Relaxed point defects in Ba3Y2MoO9 (Immm)

Each is one defect in a periodic cell, named by the atoms that it adds and removes. Nearby atoms may have rearranged, and its site needn't be the most stable one. Unless it was free, the lattice is the bulk crystal's, which may come from another functional.

Mo in place of one O atom (Ba12Mo5O35Y8, charge +8), loosely relaxed in r2SCAN:
60
Lattice="-3.0144 -4.2702 9.0351 3.0144 4.2702 9.0351 -6.0288 8.5403 0" pbc="T T T"
Ba -3.036 2.265 3.009
Ba -3.263 6.577 2.963
Y -0.124 -0.045 3.052
O -6.062 6.237 3.062
O -0.014 2.314 3.211
O -1.475 4.513 4.262
O -4.798 4.363 4.448
O -4.278 8.5 4.666
O -1.48 -0.001 4.998
Y -3.095 4.58 5.65
Ba 0.454 1.987 5.78
O -2.803 2.198 5.845
Mo -3.046 -0.106 5.993
Ba -6.021 6.483 6.031
Mo -2.979 8.582 6.111
O -3.082 6.623 6.218
O -1.037 3.948 6.922
O -7.023 4.28 7.124
O -4.321 0.112 7.365
O -4.399 8.736 7.421
O -1.781 0.687 7.498
Mo -2.089 2.642 7.511
O -1.659 8.571 7.45
O -3.516 3.715 7.845
O 1.918 4.226 7.825
O -6.15 6.594 8.889
Y 0.227 4.334 9.042
O -0.438 6.313 9.038
Y -0.063 0.12 9.072
O -1.021 2.435 9.069
Y -6.083 4.336 9.093
Ba -3.146 6.584 9.114
Y -0.06 8.451 9.085
Ba -2.821 10.647 9.097
Ba -2.903 -2.1 9.165
O -6.145 2.1 9.173
Ba -3.614 1.916 9.831
O -7.714 4.376 10.512
O -4.445 4.361 10.644
O -4.428 8.683 10.572
O -4.412 -0.24 10.744
O -1.708 8.535 10.714
O -1.694 0.021 10.804
O 1.027 4.235 11.004
Ba -5.998 6.377 12.009
Mo -3.109 8.568 12.025
Ba -0.04 2.017 12.136
O -3.023 6.628 12.096
Mo -2.973 -0.093 12.201
O -2.873 2.036 12.231
Y -3.125 4.309 12.276
O -4.553 8.543 13.227
O -1.706 -0.031 13.571
O -1.202 4.386 13.661
O -4.557 4.182 13.829
O -5.912 6.22 14.976
Ba -3.05 2.135 15.063
Ba -3.002 6.392 15.137
Y -5.864 8.502 15.13
O 0.051 2.368 15.17

Mo in place of one O atom (Ba12Mo5O35Y8, charge -2), loosely relaxed in r2SCAN:
60
Lattice="-3.0144 -4.2702 9.0351 3.0144 4.2702 9.0351 -6.0288 8.5403 0" pbc="T T T"
Ba -2.988 2.068 2.936
O 0.174 2.403 3.025
O -6.186 6.173 2.97
Ba -2.984 6.322 2.975
Y -5.955 8.494 3.009
O -4.578 4.312 4.248
O -1.359 4.272 4.369
O -1.457 0.077 4.7
O -3.026 1.946 5.92
Y -3.037 4.245 5.95
Mo -3.308 8.537 5.869
Mo -2.966 0.003 6.018
Ba 0.052 2.767 5.999
Ba -6.052 5.795 6.015
O -3.007 6.536 5.963
Mo -5.75 8.551 5.993
O -4.661 4.051 7.32
O 1.388 4.635 7.342
O -1.516 0.128 7.35
O -1.489 8.658 7.404
O -4.284 -0.087 7.48
O -7.681 4.076 7.605
O -1.64 4.222 7.592
O -4.348 8.45 7.558
Ba -2.995 -2.181 8.937
Ba -2.959 6.422 8.922
Ba -2.981 10.587 8.912
Y -0.018 0.009 9.048
Ba -3.073 2.253 8.982
O 0.353 2.13 9.104
Y -6.009 4.238 9.104
Y 0.03 4.294 9.097
O -6.301 6.416 9.067
O -5.845 2.075 9.287
O -0.292 6.442 9.25
O -4.179 4.469 10.309
O 1.729 4.548 10.496
O -1.696 0.21 10.573
O -1.732 8.59 10.587
O -4.407 -0.117 10.677
O -4.452 8.348 10.697
O -1.256 4.091 10.884
O -7.199 4.182 10.958
Mo -3.013 0.021 11.963
Ba 0.007 2.119 12.018
Ba -5.997 6.385 11.985
Mo -3.008 8.496 11.968
O -3.177 1.978 12.062
Y -3.029 4.265 12.057
O -2.894 6.561 12.118
O -1.572 0.166 13.323
O -4.93 4.295 13.443
O -4.357 8.417 13.424
O -1.419 4.179 13.802
Y -0.016 0.018 14.998
O 0.242 2.317 14.993
O -6.162 6.285 14.97
Ba -3.142 2.237 15.069
Ba -3.132 6.321 15.093
Y -2.997 4.251 17.993

Mo in place of one O atom (Ba12Mo5O35Y8, charge +3, atomic moments summing to 0.9 μB), loosely relaxed in r2SCAN:
60
Lattice="-3.0144 -4.2702 9.0351 3.0144 4.2702 9.0351 -6.0288 8.5403 0" pbc="T T T"
Ba -2.997 6.472 2.942
Ba -2.966 2.031 2.973
O -6.129 6.173 2.979
O 0.119 2.365 3.065
Y 0.014 0.05 3.185
O -4.565 4.347 4.123
O -1.44 4.108 4.334
O -1.652 0.145 4.74
O -4.675 8.381 5.063
O -3.284 1.936 5.901
Mo -3.063 0.032 6.023
Ba 0.019 2.208 5.997
Y -3.004 4.224 5.958
O -2.917 6.566 5.967
Mo -3.059 8.479 5.974
Ba -6.078 6.268 6.117
O -7.392 4.145 7.235
O -4.492 -0.104 7.383
O -1.459 3.978 7.438
O -1.789 0.267 7.461
O -4.469 4.379 7.463
O 1.639 4.507 7.507
O -1.79 8.611 7.569
O 1.087 1.614 8.49
Mo -3.436 8.921 8.672
O -6.476 6.477 8.852
Ba -3.178 -2.008 9.004
Ba -3.204 2.195 9.045
Y 0.064 4.204 9.028
Y -5.956 4.357 9.036
Y -0.315 -0.025 9.096
O -5.95 2.135 9.134
Ba -2.861 5.941 9.068
O -0.172 6.344 9.144
Y -0.057 8.531 9.053
Ba -2.731 11.577 9.153
O -4.421 8.264 10.335
O -1.999 8.618 10.28
O -1.487 3.815 10.586
O -4.452 4.443 10.61
O -4.429 -0.073 10.671
O -1.702 0.248 10.712
O 1.536 4.309 10.692
O -7.351 4.305 10.906
Ba -5.978 6.384 11.946
O -2.828 6.599 12.033
Mo -2.986 8.523 11.988
Mo -3.078 0.029 12.087
Ba 0.035 2.215 12.122
Y -2.989 4.218 12.124
O -3.273 1.931 12.201
O -4.473 8.461 13.119
O -1.698 0.126 13.414
O -1.372 4.126 13.694
O -4.51 4.337 13.872
O -6.18 6.165 14.902
O 0.148 2.371 15.013
Y -6.04 8.509 14.95
Ba -3.011 2.086 15.116
Ba -3.063 6.375 15.15

Mo in place of one O atom (Ba12Mo5O35Y8, charge +5, atomic moments summing to 0.9 μB), loosely relaxed in r2SCAN:
60
Lattice="-3.0144 -4.2702 9.0351 3.0144 4.2702 9.0351 -6.0288 8.5403 0" pbc="T T T"
Y -0.116 -0.015 3.045
Ba -2.976 2.249 3.063
O -0.01 2.357 3.064
Ba -3.167 6.527 3.07
O -6.048 6.253 3.218
O -1.448 4.379 4.286
O -4.731 4.311 4.497
O -4.238 8.553 4.647
O -1.546 0.239 4.933
Ba 0.589 2.172 5.616
Mo -3.081 -0.085 5.952
Y -3.1 4.443 5.989
O -2.935 6.647 6.032
Ba -6.004 6.514 6.132
Mo -2.953 8.575 6.124
O -3.157 2.111 6.169
O -1.176 3.789 7.062
O -7.229 4.405 7.225
O -4.368 -0.074 7.346
Mo -1.734 2.036 7.432
O -4.392 8.658 7.396
O -1.698 8.516 7.528
O -1.568 0.138 7.553
O 1.76 4.285 7.688
O -4.217 4.444 7.761
O -6.181 2.084 9.031
Y 0.136 4.284 8.995
Y -6.053 4.374 9.047
Ba -2.87 -2.076 9.1
O -0.886 2.232 9.128
Ba -3.155 6.549 9.11
O -6.132 6.58 9.144
Y -0.046 8.437 9.076
Ba -2.819 10.727 9.085
Y 0.066 0.102 9.164
O -0.469 6.293 9.192
Ba -3.662 2.222 9.612
O -7.759 4.304 10.502
O -4.304 8.733 10.605
O -4.39 -0.067 10.652
O -1.646 0.042 10.766
O -4.577 4.363 10.787
O -1.608 8.645 10.791
O 1.075 4.161 10.919
Ba -6.006 6.39 11.975
O -2.925 6.628 12.028
Mo -3.024 0.023 12.076
O -3.003 2.032 12.127
Ba -0.023 2.031 12.125
Mo -3 8.591 12.1
Y -3.115 4.372 12.308
O -4.497 8.444 13.242
O -1.674 0.071 13.453
O -1.254 4.251 13.524
O -4.461 4.294 13.903
O 0.062 2.304 14.923
Ba -3.015 2.065 15.022
O -5.869 6.229 15.053
Y -5.909 8.584 15.061
Ba -3.004 6.504 15.204

Mo in place of one O atom (Ba12Mo5O35Y8, charge +7, atomic moments summing to 0.9 μB), loosely relaxed in r2SCAN:
60
Lattice="-3.0144 -4.2702 9.0351 3.0144 4.2702 9.0351 -6.0288 8.5403 0" pbc="T T T"
Y -0.112 -0.025 3.045
Ba -3.016 2.261 3.009
Ba -3.252 6.558 2.997
O -6.051 6.25 3.057
O -0.011 2.322 3.201
O -1.464 4.473 4.277
O -4.788 4.38 4.45
O -4.288 8.528 4.665
O -1.48 -0.015 4.962
Y -3.08 4.542 5.714
O -2.903 2.107 5.824
Ba 0.408 2.057 5.793
Mo -3.051 -0.092 5.962
Ba -6.019 6.502 6.04
Mo -2.996 8.6 6.117
O -3.094 6.631 6.191
O -1.117 4.008 7.024
O -7.034 4.286 7.131
O -4.363 0.052 7.332
O -4.413 8.746 7.415
O -1.782 0.57 7.504
Mo -2.089 2.533 7.53
O -1.681 8.573 7.469
O -3.607 3.65 7.75
O 1.901 4.26 7.799
O -6.13 6.582 8.889
Y 0.201 4.324 9.022
Ba -2.898 -2.079 9.133
Y -0.053 0.13 9.078
O -0.913 2.355 9.082
Y -6.062 4.339 9.082
O -0.434 6.327 9.113
Ba -3.134 6.574 9.108
Y -0.044 8.46 9.075
Ba -2.83 10.669 9.103
O -6.155 2.101 9.199
Ba -3.607 2 9.835
O -7.698 4.39 10.503
O -4.405 8.672 10.572
O -4.39 -0.202 10.734
O -4.445 4.401 10.661
O -1.695 8.546 10.722
O -1.677 0.016 10.804
O 1.05 4.226 10.981
Ba -6.012 6.394 12.008
Mo -3.085 8.576 12.035
Ba -0.03 2.031 12.113
O -3.005 6.632 12.113
Mo -2.978 -0.074 12.186
O -2.886 2.035 12.247
Y -3.131 4.332 12.305
O -4.544 8.554 13.222
O -1.69 -0.024 13.558
O -1.206 4.349 13.612
O -4.559 4.195 13.844
O -5.923 6.231 14.983
Ba -3.048 2.108 15.072
O 0.069 2.366 15.137
Y -5.863 8.517 15.112
Ba -2.95 6.422 15.156

Mo in place of one Ba atom (Ba11Mo5O36Y8, charge +4), loosely relaxed in r2SCAN:
60
Lattice="-3.0144 -4.2702 9.0351 3.0144 4.2702 9.0351 -6.0288 8.5403 0" pbc="T T T"
O -0.006 2.468 2.938
Ba -2.98 6.556 2.991
Ba -2.939 2.213 3.076
O -5.947 6.181 3.092
Y 0.041 0.127 3.21
O -1.397 4.489 4.244
O -4.574 4.23 4.333
O -1.696 -0.213 4.742
O -4.281 8.323 4.788
O 0.329 2.039 5.594
O -2.565 2.103 5.929
Y -3.068 4.379 5.948
Mo -3.075 -0.123 6.001
Ba -5.919 6.426 6.088
Mo -2.99 8.584 6.11
O -2.916 6.532 6.188
Mo -0.855 2.145 6.79
O -1.179 3.974 7.173
O -1.435 0.35 7.332
O -4.571 4.167 7.417
O -1.488 8.52 7.384
O -4.14 0.288 7.459
O -4.16 8.556 7.555
O -8.068 4.264 7.757
O 0.072 2.184 8.467
O 0.447 6.348 8.593
O -6.07 6.522 8.816
Y -6.145 4.316 9.036
Y 0.033 8.473 9.043
O -6.11 2.085 9.105
Ba -3.163 6.393 9.068
Y -5.975 8.57 9.126
Ba -2.913 -2.09 9.207
Y 0.026 4.363 9.186
Ba -2.863 10.668 9.186
Ba -3.313 2.226 9.271
O -4.367 0.088 10.634
O -1.6 0.152 10.626
O -4.514 4.402 10.569
O -1.48 4.614 10.588
O 1.563 4.133 10.66
O -1.688 8.37 10.661
O -7.449 4.404 10.831
O -4.423 8.617 10.758
O -2.938 2.092 12.008
Mo -3 0.072 12.076
Ba 0.062 2.099 12.077
Y -3.045 4.352 12.08
Ba -6.021 6.341 12.077
Mo -2.961 8.555 12.07
O -3.181 6.683 12.263
O -1.617 0.196 13.375
O -4.382 8.698 13.568
O -4.588 4.196 13.738
O -1.35 4.495 13.807
Y -5.998 8.429 14.926
Ba -3.195 2.2 14.971
O -5.861 6.193 14.993
O -0.166 2.351 15.193
Ba -3.042 6.435 15.166

Mo in place of one Ba atom (Ba11Mo5O36Y8, charge +3, atomic moments summing to 0.9 μB), loosely relaxed in r2SCAN:
60
Lattice="-3.0144 -4.2702 9.0351 3.0144 4.2702 9.0351 -6.0288 8.5403 0" pbc="T T T"
O -0.001 2.48 2.912
Ba -2.98 6.55 2.997
Ba -2.942 2.185 3.105
O -5.947 6.179 3.088
Y 0.043 0.157 3.224
O -1.384 4.488 4.245
O -4.566 4.224 4.324
O -1.72 -0.207 4.701
O -4.282 8.307 4.788
O 0.342 2.023 5.54
Mo -3.081 -0.093 6.012
O -2.628 2.057 5.951
Y -3.033 4.34 5.974
Ba -5.931 6.425 6.082
Mo -2.984 8.573 6.1
O -2.913 6.523 6.183
Mo -0.801 2.124 6.773
O -1.471 0.315 7.328
O -1.229 4.001 7.259
O -4.604 4.174 7.395
O -1.487 8.514 7.376
O -4.194 0.257 7.466
O -4.154 8.549 7.546
O -8.077 4.252 7.773
O 0.134 2.217 8.544
O 0.464 6.365 8.596
O -6.051 6.517 8.824
Y -6.148 4.309 9.042
Y 0.02 8.472 9.044
Y 0.041 0.062 9.097
O -6.114 2.084 9.106
Ba -3.158 6.384 9.051
Ba -2.919 -2.073 9.179
Ba -3.294 2.222 9.227
Y 0.016 4.372 9.185
Ba -2.899 10.679 9.204
O -4.495 4.401 10.549
O -4.371 0.101 10.627
O -1.605 0.153 10.61
O -1.46 4.643 10.629
O 1.585 4.166 10.665
O -1.699 8.361 10.653
O -7.432 4.41 10.849
O -4.432 8.614 10.763
O -2.933 2.093 11.991
Mo -2.997 0.085 12.059
Ba 0.076 2.124 12.08
Y -3.04 4.346 12.083
Ba -6.017 6.371 12.054
Mo -2.958 8.554 12.074
O -3.201 6.679 12.271
O -1.608 0.201 13.362
O -4.38 8.696 13.579
O -4.59 4.172 13.729
O -1.375 4.499 13.807
Y -5.999 8.443 14.93
Ba -3.182 2.188 14.999
O -5.854 6.185 14.977
O -0.128 2.35 15.206
Ba -3.034 6.423 15.169

Mo in place of one Y atom (Ba12Mo5O36Y7, charge +3), loosely relaxed in r2SCAN:
60
Lattice="-3.0144 -4.2702 9.0351 3.0144 4.2702 9.0351 -6.0288 8.5403 0" pbc="T T T"
Y -3.008 4.276 0.179
O 0.114 1.923 3.046
Ba -2.882 1.984 3.023
O -6.14 6.592 3.033
Ba -3.139 6.557 3.018
Mo -6.025 8.538 3.093
O -1.348 4.059 4.306
O -4.667 4.503 4.301
O -1.398 0.064 4.434
O -4.639 8.453 4.439
O -3.089 1.894 5.903
Y -3.01 4.276 5.938
O -2.921 6.654 5.917
Ba -0.02 2.124 5.976
Ba -6.007 6.424 5.974
Mo -3.084 -0.028 6.126
Mo -2.93 8.573 6.127
O -1.595 0.115 7.286
O -4.414 8.432 7.298
O -4.353 -0.118 7.426
O -7.57 3.981 7.45
O -1.507 4.165 7.426
O -4.529 4.378 7.412
O 1.541 4.533 7.442
O -1.654 8.687 7.415
O -5.715 2.092 9.027
Ba -2.993 2.313 9.026
Y -6.032 4.275 9.027
Y 0.011 4.271 9.029
Ba -3.012 6.238 9.03
O -0.283 6.459 8.99
Y -6.02 8.538 9.009
Ba -2.986 -2.238 9.136
O 0.258 2.103 9.123
O -6.321 6.438 9.114
Ba -3.046 10.783 9.138
O -4.348 -0.251 10.71
O -1.718 0.062 10.665
O -1.495 4.142 10.667
O -7.69 4.171 10.74
O -4.517 4.447 10.655
O 1.67 4.36 10.732
O -4.313 8.475 10.667
O -1.679 8.783 10.697
Mo -3.025 0.134 12.04
Ba 0.123 2.236 11.987
Ba -6.144 6.314 11.982
Mo -2.998 8.43 12.044
O -3.186 1.936 12.118
Y -3.011 4.283 12.133
O -2.836 6.626 12.144
O -1.674 -0.078 13.326
O -4.35 8.634 13.333
O -1.304 4.181 13.712
O -4.732 4.361 13.697
O 0.187 2.378 14.948
O -6.225 6.162 14.93
Y -6.024 8.538 15.007
Ba -3.027 2.059 15.243
Ba -2.978 6.49 15.241
